Relaxed point defects in TiSiFeRu (F-43m)

Each is one defect in a periodic cell, named by the atoms that it adds and removes. Nearby atoms may have rearranged, and its site needn't be the most stable one. Unless it was free, the lattice is the bulk crystal's, which may come from another functional.

One interstitial Fe atom (Fe17Ru16Si16Ti16, charge -2, atomic moments summing to 2.1 μB), loosely relaxed in r2SCAN:
65
Lattice="-5.8214 5.8214 -5.8214 5.8214 5.8214 -5.8214 -5.8214 -5.8214 -5.8214" pbc="T T T"
Fe -7.258 4.378 -16.016
Si -8.713 2.921 -14.556
Ti -5.801 2.926 -14.555
Si -5.803 5.838 -14.56
Ru -10.163 1.465 -13.096
Fe -7.27 1.491 -13.129
Fe -4.363 4.396 -13.133
Ru -4.342 7.286 -13.101
Ti -2.821 2.994 -11.819
Ti -11.627 0.011 -11.65
Ti -8.701 2.918 -11.65
Ti -5.793 5.826 -11.652
Ti -2.892 8.746 -11.652
Si -8.73 0.014 -11.634
Si -2.897 0.02 -11.626
Si -5.788 2.909 -11.625
Si -2.889 5.856 -11.638
Fe -7.266 -1.464 -10.174
Ru -10.177 -1.443 -10.191
Fe -4.987 0.8 -10.199
Fe -10.164 1.464 -10.194
Ru -7.353 1.466 -10.188
Ru -1.331 1.462 -10.187
Fe -3.694 2.136 -10.198
Fe -7.249 4.371 -10.195
Fe -1.421 4.39 -10.175
Ru -4.342 4.49 -10.184
Fe -4.343 7.287 -10.201
Ru -1.431 7.298 -10.191
Ti -2.906 0.022 -8.762
Ti -5.778 2.907 -8.762
Si 0.03 5.836 -8.773
Ti -8.731 0.015 -8.742
Si -8.703 2.912 -8.739
Ti 0.048 2.914 -8.742
Si -5.794 5.829 -8.735
Ti -2.893 5.857 -8.74
Si -5.877 -0.075 -8.519
Si -2.803 3 -8.514
Fe -4.345 -1.459 -7.261
Ru -7.238 -1.429 -7.288
Ru -1.44 -1.437 -7.286
Fe -7.26 1.458 -7.265
Ru -4.343 1.464 -7.268
Fe -1.424 1.47 -7.264
Ru -7.245 4.367 -7.286
Fe -4.34 4.388 -7.261
Ru -1.445 4.361 -7.287
Fe 1.5 4.354 -7.311
Ru 1.479 7.286 -7.296
Ti -0.042 5.758 -5.995
Si -5.777 -2.908 -5.813
Ti -5.787 0.019 -5.789
Si -2.886 0.008 -5.829
Si -5.799 2.921 -5.829
Ti -2.899 2.911 -5.788
Si 0.026 2.894 -5.815
Ru -4.33 -1.448 -4.37
Fe -4.343 1.464 -4.367
Ru -1.432 1.452 -4.37
Ru 1.478 4.263 -4.362
Si -2.894 2.914 -2.953
Ti -2.884 0.003 -2.912
Ti 0.029 2.893 -2.919
Fe -1.415 1.436 -1.487

One interstitial Fe atom (Fe17Ru16Si16Ti16, charge +3, atomic moments summing to 3 μB), loosely relaxed in r2SCAN:
65
Lattice="-5.8214 5.8214 -5.8214 5.8214 5.8214 -5.8214 -5.8214 -5.8214 -5.8214" pbc="T T T"
Si -5.766 5.783 -14.526
Ru -7.264 4.365 -13.108
Fe -4.363 4.358 -13.101
Ru -4.362 7.276 -13.101
Ti -2.895 2.941 -11.785
Si -5.869 2.937 -11.687
Si -2.909 5.818 -11.654
Ti -2.906 8.731 -11.661
Si -8.738 0.043 -11.612
Ti -5.812 5.817 -11.648
Fe -4.727 1.307 -10.344
Ru -1.145 1.324 -10.332
Fe -10.136 1.47 -10.186
Ru -7.307 1.466 -10.189
Ru -4.346 4.343 -10.172
Fe -1.469 4.344 -10.173
Fe -7.273 4.368 -10.204
Fe -4.363 7.267 -10.206
Ru -1.445 7.273 -10.211
Fe -1.433 10.166 -10.213
Fe -3.019 1.954 -9.701
Si 0.01 5.822 -8.764
Ti -2.899 5.915 -8.754
Si -2.903 8.727 -8.759
Ti 0.004 8.722 -8.752
Ti -2.897 -0.13 -8.714
Ti -8.731 0.006 -8.743
Si -5.872 -0.032 -8.719
Ti -5.845 2.915 -8.74
Ti 0.01 2.915 -8.741
Si -2.955 3.359 -8.297
Ru -7.264 -1.453 -7.288
Fe -4.363 -1.445 -7.297
Fe -7.274 1.452 -7.287
Ru -4.346 1.483 -7.31
Fe -1.469 1.482 -7.314
Ru -7.275 4.351 -7.303
Fe 1.456 4.357 -7.299
Fe -1.459 7.294 -7.303
Ru 1.442 7.265 -7.301
Fe -4.42 4.443 -7.214
Ru -1.398 4.436 -7.217
Si -5.764 -2.871 -5.872
Ti -5.76 5.759 -5.896
Ti -0.041 5.782 -5.874
Si 2.926 5.795 -5.859
Ti -2.909 -2.909 -5.829
Ti -5.812 0.007 -5.838
Si -2.909 0.002 -5.838
Si -5.825 2.899 -5.832
Si 0.01 2.89 -5.833
Ti -2.9 2.901 -5.74
Ru -4.361 -1.447 -4.379
Fe -4.363 1.449 -4.389
Ru -1.445 1.443 -4.381
Ru -4.355 4.354 -4.358
Fe -1.46 4.353 -4.361
Ru 1.44 4.352 -4.39
Si -2.918 -2.906 -2.918
Ti -2.905 -0.006 -2.925
Si -0.003 0.001 -2.936
Si -2.903 2.897 -2.928
Ti 0.004 2.903 -2.933
Fe -1.431 1.442 -1.491
Ru 1.468 1.473 -1.479

One interstitial Fe atom (Fe17Ru16Si16Ti16, charge +1, atomic moments summing to 3 μB), loosely relaxed in r2SCAN:
65
Lattice="-5.8214 5.8214 -5.8214 5.8214 5.8214 -5.8214 -5.8214 -5.8214 -5.8214" pbc="T T T"
Si -5.774 5.809 -14.542
Ru -7.259 4.366 -13.105
Fe -4.364 4.369 -13.108
Ru -4.349 7.277 -13.097
Ti -2.875 2.948 -11.793
Si -5.861 2.939 -11.686
Ti -5.807 5.821 -11.65
Ti -2.9 8.741 -11.659
Si -8.743 0.035 -11.618
Si -2.901 5.821 -11.648
Fe -4.827 1.225 -10.385
Ru -1.198 1.374 -10.279
Fe -10.122 1.462 -10.194
Ru -7.33 1.462 -10.19
Fe -7.266 4.369 -10.201
Ru -4.35 4.37 -10.177
Fe -1.448 4.355 -10.181
Fe -4.355 7.272 -10.203
Ru -1.443 7.281 -10.208
Fe -1.431 10.167 -10.205
Fe -3.195 1.957 -9.772
Ti 0.027 2.899 -8.754
Si 0.012 5.822 -8.771
Ti -2.895 5.896 -8.754
Si -2.902 8.734 -8.756
Ti -2.878 -0.104 -8.722
Ti -8.73 0.004 -8.741
Si -5.865 -0.04 -8.708
Ti -5.836 2.91 -8.747
Si -5.814 5.825 -8.747
Ti 0.007 8.728 -8.749
Si -2.928 3.303 -8.314
Ru -7.254 -1.446 -7.292
Fe -4.36 -1.448 -7.29
Fe -7.266 1.455 -7.285
Ru -4.349 1.48 -7.291
Fe -1.444 1.476 -7.291
Ru -7.267 4.361 -7.293
Fe 1.472 4.357 -7.3
Fe -1.459 7.295 -7.31
Ru 1.443 7.267 -7.309
Fe -4.394 4.434 -7.22
Ru -1.405 4.421 -7.231
Ti -5.771 5.794 -5.862
Ti -0.054 5.759 -5.902
Si -5.769 -2.89 -5.847
Ti -2.906 -2.907 -5.832
Ti -5.807 0.004 -5.832
Si -2.901 0.006 -5.837
Si -5.818 2.908 -5.829
Si 0.014 2.884 -5.829
Si 2.934 5.815 -5.839
Ti -2.896 2.9 -5.746
Ru -4.349 -1.443 -4.378
Ru -1.442 1.444 -4.372
Fe -4.356 1.451 -4.383
Fe -1.461 4.344 -4.361
Ru 1.443 4.341 -4.387
Ru -4.354 4.355 -4.358
Si -2.91 -2.91 -2.922
Ti -2.899 -0.007 -2.915
Si -2.901 2.899 -2.928
Ti 0.011 2.904 -2.928
Fe -1.429 1.449 -1.493
Ru 1.471 1.473 -1.479

One interstitial Fe atom (Fe17Ru16Si16Ti16, charge -1, atomic moments summing to 1 μB), loosely relaxed in r2SCAN:
65
Lattice="-5.8214 5.8214 -5.8214 5.8214 5.8214 -5.8214 -5.8214 -5.8214 -5.8214" pbc="T T T"
Si -8.718 2.921 -14.558
Ti -5.814 2.923 -14.553
Si -5.802 5.834 -14.559
Ru -10.165 1.464 -13.099
Fe -4.368 4.394 -13.141
Ru -4.342 7.286 -13.102
Ti -2.82 2.995 -11.878
Ti -8.705 2.916 -11.651
Ti -5.796 5.827 -11.656
Ti -2.894 8.743 -11.651
Si -8.733 0.016 -11.633
Si -2.892 0.011 -11.632
Si -5.796 2.914 -11.63
Ti 0.02 5.825 -11.615
Si -2.897 5.855 -11.646
Ru -10.18 -1.451 -10.188
Fe -4.895 0.897 -10.208
Fe -10.155 1.462 -10.195
Ru -7.331 1.461 -10.19
Ru -1.323 1.453 -10.191
Fe -3.597 2.224 -10.184
Fe -1.456 4.349 -10.178
Fe -7.254 4.37 -10.193
Ru -4.357 4.495 -10.188
Fe -4.344 7.295 -10.202
Ru -1.435 7.287 -10.191
Fe -1.436 10.194 -10.195
Ti -2.9 0.022 -8.758
Ti -5.777 2.912 -8.758
Si 0.013 5.82 -8.767
Ti -8.731 0.017 -8.745
Si -8.702 2.909 -8.74
Ti 0.045 2.905 -8.738
Si -5.797 5.83 -8.733
Ti -2.903 5.853 -8.739
Si -5.869 -0.065 -8.575
Si -2.812 2.993 -8.429
Fe -4.345 -1.457 -7.264
Ru -7.229 -1.421 -7.307
Ru -1.442 -1.441 -7.287
Fe -7.259 1.457 -7.268
Fe -1.424 1.466 -7.255
Ru -7.249 4.364 -7.287
Fe -4.343 4.386 -7.253
Ru -1.439 4.367 -7.274
Fe 1.491 4.354 -7.305
Fe -1.452 7.303 -7.304
Ru 1.457 7.264 -7.301
Ru -4.354 1.453 -7.247
Ti -0.044 5.759 -5.964
Si -5.776 -2.914 -5.822
Si -2.886 -0.003 -5.825
Si -5.812 2.921 -5.826
Ti -2.899 2.909 -5.766
Si 0.029 2.892 -5.812
Ti -5.804 5.829 -5.83
Ru -4.34 -1.449 -4.371
Ru -1.437 1.449 -4.368
Fe -4.346 1.461 -4.36
Ru 1.474 4.288 -4.365
Fe -1.449 4.356 -4.36
Si -2.897 2.909 -2.96
Ti -2.885 -0.008 -2.912
Ti 0.032 2.895 -2.924
Fe -1.417 1.433 -1.496

One interstitial Ru atom (Fe16Ru17Si16Ti16, charge +2, atomic moments summing to 2 μB), loosely relaxed in r2SCAN:
65
Lattice="-5.8214 5.8214 -5.8214 5.8214 5.8214 -5.8214 -5.8214 -5.8214 -5.8214" pbc="T T T"
Ti -2.916 5.817 -14.556
Si -5.757 5.779 -14.514
Ru -7.256 4.357 -13.097
Fe -4.37 4.367 -13.105
Ru -4.36 7.278 -13.096
Fe -1.463 7.273 -13.103
Ti -2.894 2.969 -11.826
Si -5.883 2.941 -11.68
Si -2.909 5.827 -11.651
Si -8.742 0.035 -11.617
Ti -5.815 5.824 -11.644
Fe -4.876 1.301 -10.342
Ru -1.04 1.325 -10.337
Fe -10.102 1.462 -10.19
Ru -7.355 1.465 -10.186
Ru -4.357 4.378 -10.177
Fe -1.465 4.369 -10.181
Ru -1.448 7.28 -10.208
Fe -1.423 10.159 -10.212
Ru -3.036 1.896 -9.757
Si 0.006 5.821 -8.764
Ti -2.9 5.915 -8.757
Si -2.903 8.721 -8.76
Ti -2.899 -0.173 -8.684
Si -5.888 -0.029 -8.711
Ti -5.864 2.912 -8.74
Ti 0.015 2.912 -8.743
Si 2.897 2.916 -8.737
Ti 0.005 8.72 -8.747
Si -2.976 3.373 -8.285
Fe -4.37 -1.452 -7.285
Ru -7.256 -1.444 -7.295
Ru -4.358 1.476 -7.274
Fe -1.465 1.472 -7.287
Ru -7.283 4.352 -7.3
Fe 1.461 4.358 -7.295
Fe -1.464 7.293 -7.307
Ru 1.438 7.262 -7.299
Fe -4.422 4.439 -7.214
Ru -1.403 4.427 -7.225
Si -5.751 -2.856 -5.876
Ti -5.746 5.737 -5.913
Ti -0.061 5.769 -5.885
Si 2.931 5.776 -5.875
Ti -2.914 -2.904 -5.835
Ti -5.814 0.01 -5.829
Si -2.908 0.003 -5.827
Si -5.826 2.893 -5.828
Si 0.004 2.888 -5.833
Ti 2.913 2.915 -5.835
Ti -2.9 2.895 -5.739
Fe -1.461 -1.45 -4.38
Ru -4.358 -1.442 -4.374
Fe -4.363 1.449 -4.373
Ru -1.447 1.444 -4.373
Fe 1.458 1.459 -4.383
Ru -4.351 4.342 -4.357
Fe -1.465 4.345 -4.36
Ru 1.436 4.351 -4.391
Ti -2.907 -0.004 -2.917
Si -0.005 0.004 -2.937
Si -2.903 2.892 -2.932
Ti 0.004 2.905 -2.932
Fe -1.422 1.44 -1.498
Ru 1.471 1.473 -1.488

One interstitial Ru atom (Fe16Ru17Si16Ti16, charge +4), loosely relaxed in r2SCAN:
65
Lattice="-5.8214 5.8214 -5.8214 5.8214 5.8214 -5.8214 -5.8214 -5.8214 -5.8214" pbc="T T T"
Si -5.775 5.813 -14.543
Ru -7.25 4.355 -13.088
Fe -4.362 4.376 -13.109
Ru -4.345 7.278 -13.098
Ti -2.87 3.005 -11.845
Si -5.839 3.004 -11.699
Si -8.734 0.034 -11.618
Ti -8.725 2.906 -11.637
Ti -5.801 5.836 -11.641
Si -2.899 5.841 -11.648
Ti -2.89 8.731 -11.65
Fe -5.098 1.151 -10.452
Ru -1.243 1.392 -10.266
Ru -10.168 -1.455 -10.176
Fe -10.138 1.465 -10.189
Ru -7.317 1.477 -10.171
Fe -7.258 4.369 -10.191
Ru -4.33 4.417 -10.165
Fe -1.467 4.356 -10.182
Ru -1.435 7.282 -10.202
Fe -1.426 10.171 -10.196
Ru -3.395 1.845 -9.825
Ti 0.031 2.89 -8.764
Si 0.014 5.819 -8.79
Si -2.902 8.714 -8.756
Ti -2.875 -0.185 -8.654
Ti -8.729 0.015 -8.746
Si 2.905 2.918 -8.734
Ti -5.826 2.957 -8.697
Ti -2.892 5.912 -8.743
Ti 0.018 8.725 -8.747
Si -5.845 -0.06 -8.629
Si -2.949 3.311 -8.348
Ru -4.344 -4.346 -7.286
Fe -4.359 -1.457 -7.275
Ru -7.249 -1.436 -7.294
Fe -7.261 1.463 -7.283
Fe -1.468 1.472 -7.303
Fe 1.485 4.337 -7.318
Ru -7.253 4.363 -7.288
Ru -1.422 4.392 -7.26
Fe -1.446 7.291 -7.298
Ru 1.456 7.262 -7.301
Ru -4.33 1.489 -7.238
Fe -4.396 4.443 -7.211
Ti -0.018 5.646 -6.026
Si 2.957 5.758 -5.891
Si -5.771 -2.889 -5.841
Ti -5.797 0.015 -5.815
Si -2.897 0.004 -5.815
Si -5.809 2.914 -5.814
Si 0.014 2.867 -5.834
Ti -5.77 5.803 -5.85
Ti -2.892 2.911 -5.742
Ru -4.341 -1.445 -4.374
Ru -1.435 1.449 -4.372
Fe -4.355 1.452 -4.364
Fe 1.466 1.467 -4.381
Ru 1.448 4.347 -4.391
Fe -1.446 4.36 -4.365
Ti -2.886 0.003 -2.922
Si 0.013 0.019 -2.918
Si -2.899 2.901 -2.942
Ti 0.017 2.905 -2.929
Fe -1.424 1.456 -1.484

One interstitial Ru atom (Fe16Ru17Si16Ti16, charge -2), loosely relaxed in r2SCAN:
65
Lattice="-5.8214 5.8214 -5.8214 5.8214 5.8214 -5.8214 -5.8214 -5.8214 -5.8214" pbc="T T T"
Fe -7.251 4.378 -16.013
Ti -5.795 2.944 -14.556
Si -8.706 2.914 -14.549
Ru -10.163 1.466 -13.098
Fe -7.273 1.512 -13.144
Ru -4.308 1.501 -13.137
Fe -4.357 4.403 -13.129
Ru -4.341 7.287 -13.105
Fe -1.444 7.289 -13.067
Ti -2.787 3.022 -11.769
Ti -11.624 0.015 -11.65
Ti -8.707 2.928 -11.652
Ti -5.787 5.835 -11.65
Ti -2.885 8.742 -11.66
Si -8.738 0.018 -11.648
Si -5.813 2.941 -11.643
Si -2.888 5.87 -11.63
Ti 0.045 5.853 -11.56
Ru -10.166 -1.441 -10.195
Fe -7.247 -1.448 -10.182
Fe -5.288 0.479 -10.165
Ru -7.414 1.483 -10.191
Ru -1.305 1.482 -10.189
Ru -3.928 1.902 -10.207
Fe -7.251 4.384 -10.197
Fe -1.391 4.421 -10.181
Ru -4.324 4.516 -10.191
Fe -4.337 7.275 -10.201
Ru -1.42 7.311 -10.187
Ti -2.898 -0.005 -8.763
Ti -5.811 2.923 -8.76
Si 0.043 5.854 -8.782
Ti -8.73 0.02 -8.741
Si 0.021 0.022 -8.743
Si -8.71 2.922 -8.736
Ti 0.053 2.919 -8.745
Si -5.785 5.833 -8.74
Ti -2.889 5.861 -8.744
Si -2.799 3.004 -8.609
Si -5.864 -0.05 -8.322
Ru -7.242 -1.428 -7.267
Ru -1.432 -1.432 -7.285
Fe -1.423 1.476 -7.272
Ru -1.459 4.347 -7.314
Ru -7.241 4.378 -7.286
Fe -4.338 4.389 -7.27
Fe 1.513 4.353 -7.33
Fe -4.344 -1.458 -7.245
Ru -4.323 1.483 -7.228
Ti -0.046 5.759 -6.105
Si -5.762 -2.9 -5.807
Si -2.869 0.015 -5.826
Si -5.793 2.937 -5.826
Ti -2.878 2.931 -5.799
Si 0.03 2.887 -5.83
Si 2.945 5.817 -5.817
Fe -4.353 -4.351 -4.372
Ru -4.321 -1.431 -4.362
Fe -4.332 1.477 -4.353
Ru -1.43 1.465 -4.37
Ru 1.498 4.192 -4.366
Ti -2.867 0.012 -2.91
Si -2.874 2.937 -2.946
Ti 0.033 2.893 -2.914
Fe -1.406 1.443 -1.483

One interstitial Ru atom (Fe16Ru17Si16Ti16, charge +3, atomic moments summing to 1 μB), loosely relaxed in r2SCAN:
65
Lattice="-5.8214 5.8214 -5.8214 5.8214 5.8214 -5.8214 -5.8214 -5.8214 -5.8214" pbc="T T T"
Ti -2.921 5.828 -14.557
Si -5.759 5.745 -14.452
Ru -7.268 4.352 -13.09
Fe -4.371 4.362 -13.103
Fe -1.472 7.272 -13.105
Ti -2.904 2.971 -11.844
Si -5.88 2.916 -11.664
Si -2.916 5.827 -11.653
Si -0.02 8.703 -11.652
Si -8.741 0.046 -11.609
Ti -5.822 5.816 -11.633
Ru -0.945 1.198 -10.387
Fe -4.734 1.373 -10.288
Fe -7.288 -1.462 -10.178
Fe -10.145 1.477 -10.182
Ru -7.357 1.467 -10.187
Ru -4.356 4.354 -10.179
Fe -1.479 4.386 -10.175
Ru 1.44 4.374 -10.196
Fe -4.369 7.271 -10.204
Ru -1.454 7.278 -10.209
Fe -1.429 10.155 -10.218
Ru 1.456 10.177 -10.182
Ru -2.805 1.942 -9.756
Ti -5.869 2.898 -8.757
Si -0.002 5.826 -8.757
Ti -2.901 5.912 -8.759
Si -2.903 8.721 -8.76
Ti -2.91 -0.167 -8.686
Si -5.875 -0.004 -8.74
Ti -0.019 2.928 -8.726
Si 2.885 2.914 -8.74
Ti -0.005 8.718 -8.749
Si -2.982 3.362 -8.244
Ru -7.261 -1.439 -7.305
Fe -4.373 -1.447 -7.292
Ru -4.355 1.481 -7.293
Fe -1.471 1.478 -7.262
Ru 1.445 1.459 -7.275
Ru -7.3 4.339 -7.315
Fe 1.441 4.359 -7.294
Fe -1.467 7.297 -7.297
Ru 1.436 7.268 -7.304
Fe -4.442 4.435 -7.225
Ru -1.402 4.445 -7.206
Ti -5.733 5.684 -5.997
Si -5.764 -2.839 -5.895
Si 2.895 5.769 -5.882
Ti -2.922 -2.903 -5.83
Ti -5.823 0.013 -5.838
Si -2.918 0.001 -5.827
Si 0 2.898 -5.826
Ti 2.901 2.911 -5.838
Ti -0.042 5.818 -5.837
Ti -2.904 2.899 -5.723
Fe -1.473 -1.45 -4.383
Ru -1.454 1.444 -4.371
Fe -4.371 1.45 -4.383
Ru 1.436 4.352 -4.384
Si -0.014 -0.002 -2.96
Ti -2.923 -0.007 -2.923
Si -2.908 2.896 -2.937
Ti -0.002 2.906 -2.934
Fe -1.423 1.428 -1.499
Ru 1.467 1.47 -1.489

One interstitial Ru atom (Fe16Ru17Si16Ti16, charge +1, atomic moments summing to 1 μB), loosely relaxed in r2SCAN:
65
Lattice="-5.8214 5.8214 -5.8214 5.8214 5.8214 -5.8214 -5.8214 -5.8214 -5.8214" pbc="T T T"
Si -5.755 5.805 -14.537
Ru -7.253 4.361 -13.099
Fe -4.373 4.372 -13.106
Ru -4.356 7.279 -13.093
Fe -1.461 7.276 -13.1
Ti -2.886 2.978 -11.839
Si -5.877 2.925 -11.657
Si -2.904 5.832 -11.653
Si -8.745 0.037 -11.618
Ti -5.812 5.824 -11.646
Fe -4.909 1.229 -10.341
Ru -1.094 1.337 -10.322
Fe -10.1 1.46 -10.193
Ru -7.372 1.47 -10.188
Ru -4.349 4.404 -10.175
Fe -1.468 4.364 -10.182
Ru -1.445 7.281 -10.205
Fe -1.422 10.159 -10.21
Ru -3.122 1.919 -9.803
Ti 0.023 2.895 -8.759
Si 0.008 5.819 -8.769
Ti -2.897 5.906 -8.756
Si -2.902 8.727 -8.76
Ti -2.893 -0.151 -8.69
Ti -8.735 0.003 -8.739
Si -5.891 -0.016 -8.703
Ti -5.848 2.901 -8.749
Si 2.898 2.913 -8.738
Ti 0.007 8.722 -8.741
Si -2.97 3.335 -8.276
Ru -7.249 -1.442 -7.297
Fe -4.367 -1.448 -7.284
Fe -1.473 1.477 -7.288
Ru -7.273 4.352 -7.299
Fe 1.465 4.355 -7.3
Fe -1.462 7.294 -7.311
Ru 1.442 7.258 -7.298
Ru -4.357 1.475 -7.246
Fe -4.412 4.441 -7.214
Ru -1.404 4.42 -7.233
Si -5.745 -2.882 -5.856
Ti -5.745 5.765 -5.891
Ti -0.063 5.761 -5.906
Si 2.941 5.779 -5.871
Ti -2.91 -2.906 -5.833
Ti -5.813 0.007 -5.824
Si -2.903 -0.001 -5.825
Si -5.826 2.9 -5.826
Si 0.007 2.885 -5.835
Ti 2.915 2.918 -5.834
Ti -2.9 2.896 -5.735
Fe -1.456 -1.452 -4.379
Ru -4.353 -1.441 -4.375
Fe -4.359 1.449 -4.365
Ru -1.444 1.444 -4.372
Fe 1.462 1.464 -4.384
Ru -4.352 4.345 -4.354
Fe -1.464 4.343 -4.36
Ru 1.435 4.35 -4.389
Ti -2.902 -0.005 -2.915
Si 0.001 0.003 -2.934
Si -2.901 2.893 -2.935
Ti 0.009 2.908 -2.931
Fe -1.419 1.44 -1.501
Ru 1.475 1.475 -1.49

One interstitial Ru atom (Fe16Ru17Si16Ti16, charge -1, atomic moments summing to 1 μB), loosely relaxed in r2SCAN:
65
Lattice="-5.8214 5.8214 -5.8214 5.8214 5.8214 -5.8214 -5.8214 -5.8214 -5.8214" pbc="T T T"
Fe -7.249 4.373 -16.014
Ti -5.798 2.942 -14.559
Si -5.799 5.841 -14.561
Si -8.706 2.91 -14.55
Ru -10.164 1.464 -13.099
Fe -7.273 1.506 -13.144
Ru -4.307 1.501 -13.141
Fe -4.353 4.402 -13.13
Ru -4.343 7.287 -13.106
Fe -1.445 7.287 -13.066
Ti -2.787 3.024 -11.805
Ti -8.71 2.925 -11.652
Si -5.827 2.941 -11.655
Ti -5.794 5.839 -11.655
Ti -2.887 8.739 -11.659
Si -8.735 0.022 -11.647
Ti 0.041 5.848 -11.559
Si -2.897 5.866 -11.629
Ru -10.164 -1.44 -10.194
Fe -7.231 -1.425 -10.183
Fe -5.242 0.524 -10.151
Ru -7.401 1.485 -10.192
Ru -1.324 1.458 -10.194
Ru -3.889 1.938 -10.211
Fe -7.256 4.385 -10.196
Fe -1.409 4.399 -10.179
Ru -4.351 4.495 -10.193
Fe -4.339 7.269 -10.202
Ru -1.424 7.304 -10.186
Ti -2.895 -0.015 -8.75
Si 0.04 5.851 -8.783
Ti -8.729 0.023 -8.74
Si -8.714 2.921 -8.738
Ti -5.82 2.923 -8.748
Ti 0.047 2.911 -8.748
Si -5.79 5.836 -8.737
Ti -2.896 5.855 -8.747
Si -2.798 3.012 -8.569
Si -5.865 -0.047 -8.326
Ru -7.242 -1.431 -7.269
Ru -1.436 -1.432 -7.286
Fe -1.424 1.475 -7.27
Ru -7.243 4.375 -7.287
Fe -4.339 4.389 -7.266
Ru -1.448 4.358 -7.305
Fe 1.511 4.353 -7.329
Fe -4.341 -1.458 -7.243
Ru -4.322 1.487 -7.23
Ti -0.036 5.769 -6.094
Si -5.765 -2.91 -5.806
Si -2.871 0.014 -5.822
Si -5.796 2.936 -5.821
Ti -2.874 2.937 -5.793
Si 0.032 2.89 -5.831
Ti -5.799 5.833 -5.832
Si 2.947 5.804 -5.829
Fe -4.356 -4.351 -4.373
Ru -4.327 -1.435 -4.363
Fe -4.333 1.475 -4.36
Ru -1.429 1.468 -4.371
Ru 1.502 4.203 -4.366
Si -2.872 2.938 -2.954
Ti -2.868 0.011 -2.914
Ti 0.037 2.894 -2.915
Fe -1.407 1.448 -1.485

One interstitial Si atom (Fe16Ru16Si17Ti16, charge +2), loosely relaxed in r2SCAN:
65
Lattice="-5.8214 5.8214 -5.8214 5.8214 5.8214 -5.8214 -5.8214 -5.8214 -5.8214" pbc="T T T"
Fe -4.423 7.191 -16.063
Si -5.858 5.774 -14.555
Si -2.92 7.726 -14.556
Ru -10.167 1.459 -13.088
Ru -4.399 1.5 -13.067
Fe -4.394 4.321 -13.075
Ru -4.442 7.189 -13.028
Ti -2.911 8.73 -11.662
Si -2.912 0.042 -11.615
Ti -8.733 2.909 -11.626
Si -5.828 2.923 -11.639
Ti -2.911 2.909 -11.606
Ti -5.835 5.802 -11.63
Si -2.91 5.774 -11.614
Ru -7.203 1.369 -10.257
Ru 1.382 4.45 -10.256
Fe -4.367 1.458 -10.179
Ru -1.447 1.458 -10.168
Ru -4.374 4.36 -10.168
Fe -1.454 4.359 -10.179
Fe -4.354 7.278 -10.192
Ru -1.475 7.281 -10.198
Ru 1.423 10.139 -10.218
Ti -8.728 -0.342 -8.734
Si -5.787 -0.045 -8.734
Ti -2.912 -0.005 -8.733
Ti -5.838 2.91 -8.734
Si -2.911 2.909 -8.734
Ti 0.016 2.908 -8.734
Ti -2.909 5.822 -8.733
Si -0.034 5.862 -8.734
Ti 2.906 6.155 -8.733
Si -2.911 8.73 -8.734
Ti -0.036 8.73 -8.733
Fe -7.249 -4.327 -7.254
Fe -4.354 -1.462 -7.277
Ru -1.477 -1.463 -7.267
Ru -4.375 1.46 -7.296
Fe -1.455 1.456 -7.288
Fe -4.367 4.36 -7.288
Ru -1.446 4.358 -7.297
Fe -1.468 7.278 -7.278
Ru -7.244 -1.504 -7.245
Fe -7.223 1.373 -7.23
Fe 1.401 4.441 -7.231
Si -2.913 0.043 -5.853
Ti -2.911 2.909 -5.86
Si -2.909 5.774 -5.853
Ti -5.808 -5.807 -5.809
Si -5.815 -2.927 -5.817
Ti -5.836 0.015 -5.837
Si -5.829 2.897 -5.83
Si 0.006 2.92 -5.829
Ti 0.013 5.801 -5.837
Fe -1.398 -1.376 -4.421
Fe -4.395 1.495 -4.395
Ru -1.425 1.499 -4.396
Fe -1.427 4.321 -4.395
Ru 1.475 4.358 -4.377
Fe 4.353 4.359 -4.371
Si -2.902 -1.915 -2.916
Si 0.036 0.043 -2.912
Si -2.911 2.907 -2.912
Ti 0.036 2.908 -2.912
Ru -1.382 -1.37 -1.387

One interstitial Si atom (Fe16Ru16Si17Ti16, charge +4), loosely relaxed in r2SCAN:
65
Lattice="-5.8214 5.8214 -5.8214 5.8214 5.8214 -5.8214 -5.8214 -5.8214 -5.8214" pbc="T T T"
Ru -4.394 4.384 -15.992
Fe -4.388 4.374 -13.16
Ti -2.905 2.899 -12.026
Ti -8.732 2.898 -11.672
Si -5.865 2.898 -11.719
Si -2.908 5.846 -11.716
Ti -2.908 8.719 -11.667
Si -8.733 0.025 -11.622
Si -0.04 8.721 -11.625
Fe -4.409 1.404 -10.312
Ru -1.4 1.392 -10.304
Ru -4.427 4.411 -10.312
Fe -1.424 4.379 -10.302
Fe -7.254 -1.449 -10.18
Ru -7.263 1.461 -10.204
Fe -7.27 4.344 -10.208
Ru -1.472 7.248 -10.204
Fe 1.436 7.245 -10.183
Fe -4.354 7.255 -10.209
Si -2.935 2.891 -9.77
Ti -8.73 0.028 -8.758
Si -5.81 -0.004 -8.767
Ti -2.911 0.003 -8.759
Si -8.731 2.898 -8.759
Ti -5.807 2.897 -8.76
Ti -0.012 2.899 -8.758
Si -5.81 5.8 -8.751
Ti -2.908 5.791 -8.759
Si -0.007 5.801 -8.767
Si -2.909 8.718 -8.759
Ti -0.041 8.719 -8.758
Si -0.008 -0.004 -8.749
Si -2.885 2.896 -7.744
Fe -4.356 -1.459 -7.31
Ru -1.475 -1.452 -7.311
Ru -7.247 -1.44 -7.345
Fe -7.266 1.451 -7.311
Ru 1.444 1.462 -7.311
Ru -7.26 4.336 -7.312
Fe 1.451 4.345 -7.311
Ru -4.345 7.248 -7.31
Ru 1.43 7.238 -7.347
Fe -1.463 7.255 -7.31
Ru -4.416 1.395 -7.209
Fe -1.409 1.404 -7.214
Fe -4.398 4.382 -7.223
Ru -1.391 4.412 -7.2
Si -5.779 -2.923 -5.892
Ti -0.013 0.002 -5.866
Ti -5.807 5.795 -5.864
Si 2.914 5.771 -5.896
Ti -5.833 -0.026 -5.832
Si -2.909 -0.049 -5.801
Si 0.046 2.895 -5.799
Ti 0.016 5.824 -5.831
Ti -2.913 2.898 -5.488
Fe -4.373 -4.369 -4.386
Ru -4.379 -1.485 -4.383
Ru 1.476 4.369 -4.383
Fe 4.358 4.361 -4.388
Ru -1.424 1.415 -4.348
Ti -2.91 -0.053 -2.937
Si -2.909 2.898 -2.937
Ti 0.044 2.898 -2.937
Fe -1.431 1.421 -1.515
